Relaxed point defects in IrBiS (P213)

Each is one defect in a periodic cell, named by the atoms that it adds and removes. Nearby atoms may have rearranged, and its site needn't be the most stable one. Unless it was free, the lattice is the bulk crystal's, which may come from another functional.

Ir in place of one S atom (Bi16Ir17S15, charge +3), relaxed in r2SCAN+rVV10:
48
Lattice="6.1613 -6.1613 -6.1613 6.1613 6.1613 -6.1613 6.1613 -6.1613 6.1613" pbc="T T T"
Bi 13.095 -0.814 -10.049
Bi 10.037 -2.267 -8.481
S 11.578 0.729 -8.501
Bi 8.427 0.814 -7.002
S 13.035 -2.364 -6.904
Ir 12.184 -0.173 -6.334
Ir 15.237 -2.928 -5.997
Ir 9.117 -2.819 -5.952
Ir 9.07 3.214 -5.988
S 9.998 -0.693 -5.51
Bi 11.538 -3.901 -5.371
Ir 8.249 -4.089 -4.08
Bi 13.13 -6.997 -3.909
Bi 6.948 -0.819 -3.903
Bi 13.118 -0.823 -3.89
S 14.663 -3.813 -3.805
S 8.485 2.319 -3.823
Ir 9.462 -6.004 -3.25
Ir 15.544 -6.013 -3.268
Ir 9.373 0.124 -3.27
Ir 12.434 -3.269 -2.95
Ir 6.314 2.902 -2.922
Ir 6.3 -3.221 -2.845
Bi 9.921 -2.405 -2.409
S 5.437 0.737 -2.367
S 11.568 0.686 -2.374
Bi 10.03 -8.484 -2.282
S 11.617 -5.51 -2.344
Bi 3.825 -2.271 -2.259
Bi 8.435 -5.365 -0.803
Bi 2.281 0.79 -0.804
Bi 8.44 0.792 -0.824
S 13.033 -8.486 -0.75
S 13.01 -2.357 -0.735
S 6.801 -2.338 -0.708
Ir 12.172 -6.323 -0.167
Ir 6.008 -0.162 -0.164
Ir 12.179 -0.149 -0.168
Ir 9.072 -2.948 0.12
S 9.944 -6.912 0.722
S 3.82 -0.762 0.702
S 9.95 -0.749 0.684
Bi 11.516 -10.045 0.771
Bi 5.339 -3.913 0.818
Bi 11.508 -3.888 0.79
S 8.513 -3.809 2.344
Ir 9.391 -5.992 2.911
Ir 6.306 -3.256 3.236

Ir in place of one S atom (Bi16Ir17S15, charge -1), loosely relaxed in r2SCAN+rVV10:
48
Lattice="6.1613 -6.1613 -6.1613 6.1613 6.1613 -6.1613 6.1613 -6.1613 6.1613" pbc="T T T"
Bi 10.051 -2.274 -8.497
S 11.559 0.715 -8.527
Bi 8.433 -5.341 -6.978
Bi 8.44 0.799 -6.983
S 13.029 -2.37 -6.904
Ir 12.177 -0.155 -6.328
Ir 9.094 -2.88 -6.09
Ir 15.254 -2.964 -6.022
Ir 9.075 3.22 -6.014
S 9.963 -0.727 -5.466
Bi 5.354 -3.899 -5.355
Bi 11.476 -3.901 -5.36
Bi 6.973 -6.961 -3.897
Bi 13.115 -6.995 -3.897
Ir 8.446 -3.878 -3.865
Bi 6.968 -0.852 -3.896
Bi 13.093 -0.825 -3.898
S 14.651 -3.818 -3.817
S 8.501 2.33 -3.809
Ir 15.533 -6.022 -3.26
Ir 9.44 -6.091 -3.224
Ir 9.367 0.134 -3.236
Ir 12.434 -3.254 -2.954
Ir 6.294 2.923 -2.969
Ir 6.216 -3.235 -2.883
S 11.604 -5.472 -2.365
Bi 9.956 -2.357 -2.367
S 5.42 0.722 -2.386
S 11.576 0.7 -2.368
Bi 10.036 -8.501 -2.275
Bi 3.816 -2.262 -2.278
S 13.026 -8.518 -0.753
Bi 8.437 -5.355 -0.841
Bi 8.429 0.782 -0.815
S 6.848 -2.356 -0.724
S 13.018 -2.355 -0.738
Ir 12.186 -6.331 -0.165
Ir 6.006 -0.16 -0.157
Ir 12.194 -0.142 -0.15
Ir 9.095 -2.954 0.13
S 9.954 -6.913 0.705
S 3.793 -0.75 0.708
S 9.961 -0.748 0.693
Bi 5.344 -3.897 0.797
Bi 11.514 -3.903 0.772
S 8.511 -3.819 2.332
Ir 9.34 -6.018 2.919
Ir 6.289 -3.258 3.225

Ir in place of one S atom (Bi16Ir17S15, charge -3), relaxed in r2SCAN+rVV10:
48
Lattice="6.1613 -6.1613 -6.1613 6.1613 6.1613 -6.1613 6.1613 -6.1613 6.1613" pbc="T T T"
Bi 10.059 -2.272 -8.492
S 11.558 0.733 -8.527
Bi 8.446 0.792 -6.975
S 13.026 -2.365 -6.904
Ir 12.194 -0.142 -6.344
Ir 9.097 -2.895 -6.1
Ir 15.249 -2.972 -6.013
Ir 9.082 3.219 -6.025
S 9.98 -0.741 -5.46
Bi 11.476 -3.92 -5.351
Bi 5.352 -3.912 -5.346
Bi 13.1 -6.985 -3.886
Bi 6.979 -6.941 -3.921
Ir 8.42 -3.907 -3.894
Bi 6.964 -0.839 -3.882
Bi 13.08 -0.825 -3.902
S 14.659 -3.815 -3.81
S 8.508 2.357 -3.809
Ir 15.526 -6.024 -3.257
Ir 9.438 -6.112 -3.246
Ir 9.362 0.163 -3.233
Ir 12.441 -3.255 -2.955
Ir 6.306 2.945 -2.975
Ir 6.214 -3.235 -2.884
Bi 9.924 -2.369 -2.406
S 5.4 0.744 -2.365
S 11.558 0.712 -2.373
Bi 10.043 -8.488 -2.252
S 11.587 -5.445 -2.348
Bi 3.83 -2.248 -2.275
Bi 8.456 -5.356 -0.85
Bi 2.267 0.812 -0.815
Bi 8.438 0.777 -0.81
S 13.027 -8.524 -0.749
S 6.852 -2.364 -0.715
S 13.017 -2.367 -0.749
Ir 12.196 -6.335 -0.151
Ir 6.022 -0.174 -0.162
Ir 12.182 -0.142 -0.174
Ir 9.108 -2.95 0.119
S 9.97 -6.928 0.715
S 3.804 -0.77 0.709
S 9.967 -0.766 0.703
Bi 5.341 -3.91 0.808
Bi 11.51 -3.908 0.787
S 8.512 -3.808 2.339
Ir 9.319 -6.01 2.913
Ir 6.281 -3.258 3.225

Ir in place of one S atom (Bi16Ir17S15, charge +2, atomic moments summing to 1 μB), relaxed in r2SCAN+rVV10:
48
Lattice="6.1613 -6.1613 -6.1613 6.1613 6.1613 -6.1613 6.1613 -6.1613 6.1613" pbc="T T T"
Bi 13.123 -0.806 -10.058
Bi 10.069 -2.269 -8.483
S 11.552 0.742 -8.493
Bi 14.597 -5.35 -6.966
Bi 8.438 0.807 -6.974
S 13.049 -2.35 -6.89
S 6.893 3.8 -6.884
Ir 12.168 -0.154 -6.323
Ir 9.075 -2.901 -6.036
S 9.98 -0.734 -5.476
Bi 11.519 -3.899 -5.357
Bi 5.376 2.263 -5.363
Bi 13.133 -6.982 -3.903
Bi 6.968 -0.816 -3.897
Bi 13.124 -0.81 -3.889
S 14.691 -3.803 -3.814
Ir 8.557 -3.729 -3.784
S 8.508 2.352 -3.806
Ir 15.557 -6.008 -3.252
Ir 9.41 -5.977 -3.249
Ir 9.377 0.169 -3.233
Ir 6.305 -3.291 -2.9
Ir 12.485 -3.248 -2.94
Ir 6.315 2.925 -2.938
S 11.611 -5.476 -2.358
S 5.44 0.728 -2.372
S 11.59 0.731 -2.363
Bi 10.042 -8.452 -2.277
Bi 3.854 -2.248 -2.266
Bi 10.088 -2.244 -2.26
Bi 8.434 -5.346 -0.805
Bi 2.284 0.794 -0.826
S 13.046 -8.51 -0.746
S 6.856 -2.356 -0.709
Ir 12.186 -6.332 -0.166
Ir 6.019 -0.157 -0.161
Ir 12.192 -0.153 -0.162
Ir 9.095 -9.092 0.148
Ir 2.936 -2.933 0.156
Ir 9.113 -2.94 0.175
S 9.97 -6.896 0.71
S 3.811 -0.732 0.717
S 9.967 -0.733 0.71
Bi 11.519 -10.061 0.782
Bi 5.355 -3.892 0.815
S 8.53 -3.822 2.35
Ir 9.375 -5.997 2.905
Ir 6.305 -3.237 3.238

S in place of one Ir atom (Bi16Ir15S17, charge +1), loosely relaxed in r2SCAN+rVV10:
48
Lattice="6.1613 -6.1613 -6.1613 6.1613 6.1613 -6.1613 6.1613 -6.1613 6.1613" pbc="T T T"
Bi 10.019 -2.267 -8.451
S 11.592 0.727 -8.536
Bi 8.59 -5.315 -6.988
S 13.05 -2.367 -6.902
Bi 8.436 0.777 -6.934
S 7.005 3.638 -6.936
Ir 12.21 -0.168 -6.34
S 6.217 -6.095 -6.115
Ir 15.25 -2.953 -6.043
Ir 9.118 -2.927 -6.008
Ir 9.145 3.174 -6.007
S 9.986 -0.746 -5.456
Bi 11.537 -3.884 -5.366
S 15.957 -6.923 -5.336
Bi 5.339 -3.749 -5.323
Bi 13.095 -6.933 -3.9
Bi 6.962 -0.806 -3.881
Bi 13.087 -0.807 -3.878
Bi 7 -6.989 -3.759
S 8.549 -3.791 -3.784
S 14.67 -3.818 -3.813
S 8.516 2.332 -3.822
Ir 9.371 0.149 -3.26
Ir 9.388 -6.014 -3.226
Ir 15.482 -5.997 -3.196
Ir 6.269 2.917 -2.966
Ir 12.463 -3.253 -2.948
Ir 6.303 -3.223 -2.93
S 11.581 -5.435 -2.351
S 5.431 0.731 -2.385
Bi 10.048 -8.451 -2.307
Bi 3.871 -2.294 -2.279
Bi 10.066 -2.253 -2.262
S 13.061 -8.53 -0.756
Bi 8.456 -5.356 -0.802
S 6.883 -2.337 -0.751
Bi 8.466 0.774 -0.812
Ir 6.017 -0.132 -0.174
Ir 12.166 -6.326 -0.133
Ir 9.085 -2.94 0.145
S 9.949 -6.899 0.715
S 3.807 -0.754 0.711
Bi 5.402 -3.901 0.767
Bi 11.52 -3.869 0.762
S 8.514 -3.817 2.339
Ir 9.352 -6.037 2.908
Ir 6.32 -3.192 3.167
S 5.408 -5.333 3.619

S in place of one Ir atom (Bi16Ir15S17, charge +3), relaxed in r2SCAN+rVV10:
48
Lattice="6.1613 -6.1613 -6.1613 6.1613 6.1613 -6.1613 6.1613 -6.1613 6.1613" pbc="T T T"
Bi 13.141 -0.832 -9.883
Ir 9.415 0.145 -9.408
S 11.575 0.742 -8.47
Bi 10.02 -2.299 -8.442
Bi 8.58 -5.33 -6.986
S 13.037 -2.372 -6.895
Bi 8.425 0.75 -6.948
S 7.008 3.62 -6.945
Ir 12.199 -0.177 -6.332
S 6.168 -6.088 -6.078
Ir 15.234 -2.954 -6.045
Ir 9.094 -2.937 -5.994
Ir 9.141 3.16 -6.021
S 9.983 -0.766 -5.467
Bi 11.518 -3.893 -5.365
S 15.787 -6.948 -5.322
Bi 5.322 -3.74 -5.311
Bi 13.048 -6.948 -3.907
Bi 6.955 -0.819 -3.88
Bi 13.084 -0.83 -3.88
S 8.526 -3.794 -3.783
S 14.671 -3.83 -3.823
S 8.506 2.335 -3.834
Ir 9.369 0.146 -3.288
Ir 9.386 -6.009 -3.238
Ir 6.264 2.902 -2.953
Ir 12.464 -3.284 -2.945
Ir 6.295 -3.239 -2.914
S 5.412 0.714 -2.389
Bi 10.035 -8.45 -2.305
S 11.567 -5.449 -2.345
Bi 3.858 -2.298 -2.282
Bi 10.066 -2.255 -2.272
Bi 8.417 0.804 -0.86
Bi 8.454 -5.355 -0.796
S 6.877 -2.355 -0.753
S 13.057 -8.531 -0.741
Ir 5.982 -0.141 -0.189
Ir 12.148 -6.349 -0.139
Ir 9.084 -2.912 0.155
S 9.942 -6.906 0.72
S 3.785 -0.774 0.726
Bi 5.4 -3.91 0.781
Bi 11.533 -3.881 0.764
S 8.509 -3.837 2.349
Ir 9.338 -6.047 2.905
Ir 6.326 -3.213 3.212
S 5.379 -5.329 3.593

S in place of one Ir atom (Bi16Ir15S17, charge -1), loosely relaxed in r2SCAN+rVV10:
48
Lattice="6.1613 -6.1613 -6.1613 6.1613 6.1613 -6.1613 6.1613 -6.1613 6.1613" pbc="T T T"
Ir 9.393 0.169 -9.371
Ir 12.461 -3.21 -9.087
Bi 10.043 -2.275 -8.414
Bi 8.329 -5.367 -6.95
Bi 14.596 -5.323 -6.994
S 7.008 3.601 -6.95
S 13.038 -2.344 -6.896
Bi 8.459 0.779 -6.935
S 6.867 -2.384 -6.845
Ir 12.208 -0.14 -6.314
Ir 9.113 -2.951 -6.014
Bi 11.513 -3.881 -5.375
S 9.984 -0.728 -5.436
S 15.894 -6.947 -5.33
Bi 5.339 -3.999 -5.326
Bi 5.357 2.251 -5.334
Bi 6.988 -6.987 -3.928
Bi 13.107 -6.919 -3.87
Bi 6.945 -0.825 -3.879
S 8.535 -3.795 -3.799
S 14.701 -3.789 -3.805
S 8.521 2.374 -3.803
Ir 9.344 0.181 -3.268
Ir 9.393 -6.001 -3.221
Ir 3.217 0.175 -3.196
Ir 12.479 -9.335 -2.961
Ir 12.472 -3.243 -2.956
Ir 6.3 -3.22 -2.928
S 5.491 -5.443 -2.357
S 5.422 0.722 -2.354
Bi 10.047 -8.412 -2.272
S 11.602 -5.415 -2.346
Bi 3.897 -2.255 -2.285
Bi 10.101 -2.193 -2.21
Bi 8.461 -5.37 -0.809
S 6.906 -2.331 -0.736
S 11.739 -0.613 -0.317
Ir 12.186 -6.312 -0.132
Ir 6.043 -0.131 -0.147
Ir 9.136 -9.093 0.156
Ir 9.077 -2.961 0.182
Ir 2.979 -2.94 0.154
S 9.964 -6.904 0.72
S 3.809 -0.698 0.696
Bi 5.411 -3.873 0.778
Bi 6.958 -6.951 2.284
S 8.523 -3.803 2.382
S 5.381 -5.299 3.576

S in place of one Ir atom (Bi16Ir15S17, charge -3), loosely relaxed in r2SCAN+rVV10:
48
Lattice="6.1613 -6.1613 -6.1613 6.1613 6.1613 -6.1613 6.1613 -6.1613 6.1613" pbc="T T T"
Ir 12.494 -3.192 -9.092
Bi 10.064 -2.275 -8.422
Bi 14.556 -5.284 -7.013
S 7.073 3.622 -6.964
Bi 8.258 -5.37 -6.926
S 6.907 -2.326 -6.888
S 13.044 -2.34 -6.894
Bi 8.472 0.77 -6.942
Ir 12.209 -0.134 -6.298
Ir 9.128 -2.963 -6.021
S 9.957 -6.863 -5.457
S 15.783 -6.939 -5.36
Bi 5.422 -4.01 -5.42
Bi 11.513 -3.873 -5.367
S 9.995 -0.722 -5.422
Bi 5.383 2.304 -5.357
Bi 7.026 -6.961 -3.959
Bi 13.078 -6.903 -3.87
Bi 6.95 -0.82 -3.879
S 8.531 -3.814 -3.814
S 14.723 -3.792 -3.815
S 8.543 2.378 -3.81
Ir 9.414 -6.002 -3.183
Ir 15.527 -6.01 -3.219
Ir 3.204 0.177 -3.181
Ir 9.357 0.182 -3.25
Ir 12.495 -9.317 -2.999
Ir 6.294 -3.221 -2.963
Ir 12.496 -3.23 -2.961
S 5.494 -5.451 -2.374
S 5.416 0.72 -2.359
Bi 10.07 -8.407 -2.267
S 11.641 -5.381 -2.335
Bi 3.908 -2.263 -2.291
Bi 10.095 -2.211 -2.202
Bi 8.462 -5.395 -0.801
S 6.888 -2.338 -0.745
S 11.446 -0.796 -0.168
Ir 6.022 -0.108 -0.152
Ir 12.206 -6.282 -0.124
Ir 3.014 -3.003 0.133
Ir 9.17 -9.098 0.165
Ir 9.035 -2.994 0.189
S 9.989 -6.901 0.735
Bi 5.419 -3.876 0.781
Bi 6.947 -6.93 2.308
S 8.528 -3.812 2.391
S 5.415 -5.275 3.643

S in place of one Ir atom (Bi16Ir15S17, charge +2, atomic moments summing to 0.8 μB), loosely relaxed in r2SCAN+rVV10:
48
Lattice="6.1613 -6.1613 -6.1613 6.1613 6.1613 -6.1613 6.1613 -6.1613 6.1613" pbc="T T T"
Bi 10.024 -2.278 -8.448
Bi 8.594 -5.316 -6.988
S 13.051 -2.365 -6.897
Bi 8.434 0.767 -6.94
S 7.011 3.633 -6.941
Ir 12.211 -0.168 -6.336
S 6.199 -6.081 -6.1
Ir 9.111 -2.927 -6.002
Ir 15.25 -2.949 -6.045
Ir 9.148 3.171 -6.016
S 9.99 -0.752 -5.462
Bi 11.533 -3.885 -5.367
S 15.889 -6.933 -5.336
Bi 5.339 -3.735 -5.313
Bi 13.082 -6.935 -3.902
Bi 6.963 -0.808 -3.88
Bi 13.091 -0.815 -3.88
S 8.547 -3.787 -3.785
S 14.677 -3.821 -3.817
S 8.517 2.34 -3.829
Bi 6.999 -6.987 -3.741
Ir 9.375 0.153 -3.276
Ir 9.393 -6.004 -3.233
Ir 15.53 -6 -3.219
Ir 6.273 2.915 -2.959
Ir 12.469 -3.264 -2.948
Ir 6.31 -3.228 -2.918
S 5.428 0.728 -2.386
Bi 10.047 -8.443 -2.308
S 5.43 -5.425 -2.346
S 11.58 -5.438 -2.348
Bi 3.874 -2.294 -2.282
Bi 10.073 -2.249 -2.268
S 13.065 -8.525 -0.752
Bi 8.459 -5.353 -0.8
Bi 8.447 0.792 -0.836
S 6.889 -2.34 -0.748
Ir 6.006 -0.135 -0.181
Ir 12.162 -6.337 -0.136
Ir 9.095 -2.928 0.146
S 9.95 -6.899 0.717
S 3.803 -0.76 0.717
Bi 5.406 -3.9 0.77
Bi 11.535 -3.874 0.763
S 8.519 -3.822 2.341
Ir 9.351 -6.038 2.906
Ir 6.326 -3.2 3.189
S 5.396 -5.325 3.599

S in place of one Ir atom (Bi16Ir15S17, charge +4, atomic moments summing to 0.9 μB), relaxed in r2SCAN+rVV10:
48
Lattice="6.1613 -6.1613 -6.1613 6.1613 6.1613 -6.1613 6.1613 -6.1613 6.1613" pbc="T T T"
Bi 13.142 -0.837 -9.887
Ir 9.412 0.147 -9.403
S 11.571 0.742 -8.477
Bi 10.018 -2.301 -8.439
Bi 8.583 -5.324 -6.985
S 7.019 3.565 -6.961
S 13.036 -2.373 -6.898
Bi 8.427 0.744 -6.939
Ir 12.198 -0.177 -6.342
S 6.163 -6.106 -6.089
Ir 15.229 -2.953 -6.04
Ir 9.082 -2.927 -5.997
Ir 9.126 3.193 -6.008
S 9.989 -0.764 -5.458
Bi 11.513 -3.89 -5.368
S 15.767 -6.945 -5.312
Bi 5.329 -3.736 -5.319
Bi 13.043 -6.948 -3.903
Bi 6.956 -0.816 -3.882
Bi 13.104 -0.838 -3.899
S 8.534 -3.796 -3.787
S 14.678 -3.833 -3.824
S 8.502 2.337 -3.83
Ir 9.373 0.149 -3.284
Ir 9.389 -6.013 -3.241
Ir 12.478 -9.381 -2.929
Ir 12.474 -3.284 -2.938
Ir 6.31 -3.248 -2.911
Ir 6.264 2.9 -2.948
S 5.414 0.714 -2.387
Bi 10.03 -8.451 -2.293
S 11.556 -5.447 -2.344
Bi 3.87 -2.298 -2.279
Bi 10.063 -2.255 -2.269
Bi 8.416 0.809 -0.858
Bi 8.456 -5.353 -0.798
S 6.872 -2.341 -0.759
S 13.063 -8.513 -0.743
Ir 5.98 -0.142 -0.191
Ir 12.144 -6.354 -0.139
Ir 9.074 -2.907 0.161
S 9.944 -6.903 0.722
S 3.803 -0.761 0.739
Bi 5.397 -3.908 0.765
Bi 11.512 -3.887 0.777
S 8.507 -3.838 2.355
Ir 9.346 -6.047 2.91
S 5.386 -5.328 3.548

S in place of one Ir atom (Bi16Ir15S17, charge -2, atomic moments summing to 0.8 μB), loosely relaxed in r2SCAN+rVV10:
48
Lattice="6.1613 -6.1613 -6.1613 6.1613 6.1613 -6.1613 6.1613 -6.1613 6.1613" pbc="T T T"
Ir 9.379 0.158 -9.376
Ir 12.48 -3.204 -9.09
Bi 10.056 -2.277 -8.417
Bi 14.571 -5.297 -7.007
S 7.047 3.613 -6.963
Bi 8.283 -5.371 -6.937
S 6.889 -2.358 -6.87
S 13.04 -2.342 -6.895
Bi 8.469 0.775 -6.937
Ir 12.215 -0.135 -6.305
Ir 9.122 -2.959 -6.02
Bi 5.38 -3.99 -5.367
Bi 11.511 -3.879 -5.373
S 9.995 -0.726 -5.428
Bi 5.381 2.279 -5.353
S 15.841 -6.945 -5.343
Bi 6.997 -6.973 -3.937
Bi 13.09 -6.913 -3.87
Bi 6.949 -0.822 -3.88
S 8.534 -3.804 -3.811
S 14.712 -3.792 -3.81
S 8.537 2.373 -3.807
Ir 9.352 0.18 -3.258
Ir 9.403 -6.001 -3.206
Ir 3.211 0.175 -3.187
Ir 12.492 -9.325 -2.985
Ir 12.481 -3.241 -2.96
Ir 6.298 -3.218 -2.943
S 5.489 -5.442 -2.361
S 5.421 0.72 -2.357
Bi 10.063 -8.41 -2.272
S 11.622 -5.399 -2.341
Bi 3.902 -2.259 -2.285
Bi 10.095 -2.208 -2.21
Bi 8.467 -5.381 -0.804
S 6.902 -2.334 -0.739
S 11.522 -0.689 -0.217
Ir 12.201 -6.298 -0.131
Ir 6.034 -0.12 -0.15
Ir 3.004 -2.98 0.148
Ir 9.149 -9.091 0.159
Ir 9.061 -2.979 0.187
S 9.981 -6.902 0.729
S 3.798 -0.703 0.695
Bi 5.421 -3.875 0.781
Bi 6.957 -6.944 2.298
S 8.53 -3.809 2.386
S 5.405 -5.288 3.602

S in place of one Bi atom (Bi35Ir36S37, charge +1), relaxed in r2SCAN+rVV10:
108
Lattice="0 -6.1613 -12.3226 -12.3226 0 6.1613 -6.1613 12.3226 0" pbc="T T T"
Bi -5.37 5.367 -10.054
S -3.799 -3.8 -9.957
Bi -5.361 -0.789 -10.041
S -3.798 2.357 -9.975
Ir -2.932 0.139 -9.38
Ir -9.096 6.304 -9.364
Ir -6.018 -3.207 -9.085
Ir -6.014 2.946 -9.102
S -6.882 -5.431 -8.5
S -6.88 0.725 -8.504
S -6.875 6.88 -8.511
Bi -8.446 -2.288 -8.418
Bi -2.262 -2.288 -8.446
Bi -8.437 3.881 -8.43
Bi -10.042 -5.366 -6.965
Bi -3.873 0.803 -6.959
S -5.443 -2.351 -6.872
S -11.601 -2.349 -6.886
Bi -10.027 0.785 -6.941
S -11.589 3.808 -6.883
S -5.431 3.814 -6.89
Bi -10.037 6.961 -6.945
Ir -12.456 -0.133 -6.295
Ir -6.297 -0.141 -6.289
Ir -12.461 6.027 -6.289
Ir -6.299 6.03 -6.302
Ir -9.391 -2.958 -5.958
Ir -3.236 -2.934 -6.016
Ir -15.543 3.218 -6.041
Ir -9.363 3.194 -6.008
Ir -3.215 3.229 -6.031
Bi -13.115 -3.877 -5.37
S -8.5 -0.766 -5.417
S -14.679 -0.715 -5.441
S -2.361 -0.723 -5.435
Bi -13.118 2.286 -5.362
Bi -6.942 2.283 -5.358
S -14.68 5.436 -5.45
S -8.519 5.427 -5.425
Bi -6.967 8.453 -5.381
Bi -6.975 -3.882 -5.333
Bi -11.501 -0.811 -3.883
Bi -5.382 -0.773 -3.857
Bi -11.537 5.356 -3.874
Bi -5.364 5.377 -3.884
S -9.955 -3.796 -3.792
S -9.931 2.242 -3.757
S -3.8 2.363 -3.804
S -10.075 8.552 -3.769
Ir -2.94 0.139 -3.213
Ir -9.134 6.297 -3.204
Ir -15.275 6.36 -3.235
Ir -9.04 -0.039 -3.126
Ir -12.118 -3.231 -2.953
Ir -6.027 9.118 -2.982
Ir -12.177 2.924 -2.934
Ir -6.02 2.95 -2.94
Ir -12.366 9.194 -2.875
S -13.038 0.715 -2.351
S -6.898 6.892 -2.358
S -8.45 -2.294 -2.293
S -6.865 0.717 -2.309
Bi -14.605 3.896 -2.299
Bi -8.437 3.874 -2.278
S -13.08 6.892 -2.335
Bi -8.452 10.043 -2.28
S -11.587 -2.335 -0.764
Bi -10.017 0.786 -0.773
Bi -3.86 0.813 -0.788
Bi -16.203 6.984 -0.819
Bi -10.042 6.964 -0.783
Bi -3.88 6.968 -0.823
S -5.44 9.968 -0.751
S -11.594 3.809 -0.725
S -5.429 3.82 -0.726
S -11.608 10.014 -0.706
Ir -12.458 -0.134 -0.146
Ir -6.274 -0.105 -0.108
Ir -12.469 6.03 -0.139
Ir -6.302 6.032 -0.141
Ir -15.452 9.444 -0.051
Ir -6.303 12.183 -0.15
Ir -9.373 3.225 0.143
Ir -3.209 3.233 0.141
Ir -9.379 9.384 0.14
S -8.478 -0.708 0.713
S -14.68 5.444 0.708
S -8.517 5.436 0.734
S -8.514 11.596 0.733
Bi -13.119 2.29 0.796
Bi -6.947 2.307 0.814
Bi -13.097 8.467 0.779
Bi -6.956 8.451 0.798
S -16.093 8.557 2.236
Bi -11.524 -0.781 2.272
Bi -11.523 5.374 2.28
Bi -11.514 11.539 2.3
S -9.962 2.363 2.361
S -9.96 8.518 2.369
Ir -9.099 0.139 2.939
Ir -15.259 6.315 2.912
Ir -9.099 6.293 2.96
Ir -12.182 2.951 3.217
Ir -12.181 9.112 3.219
S -13.049 0.729 3.806
S -13.043 6.892 3.811
Bi -14.602 3.896 3.874
Bi -14.601 10.044 3.858
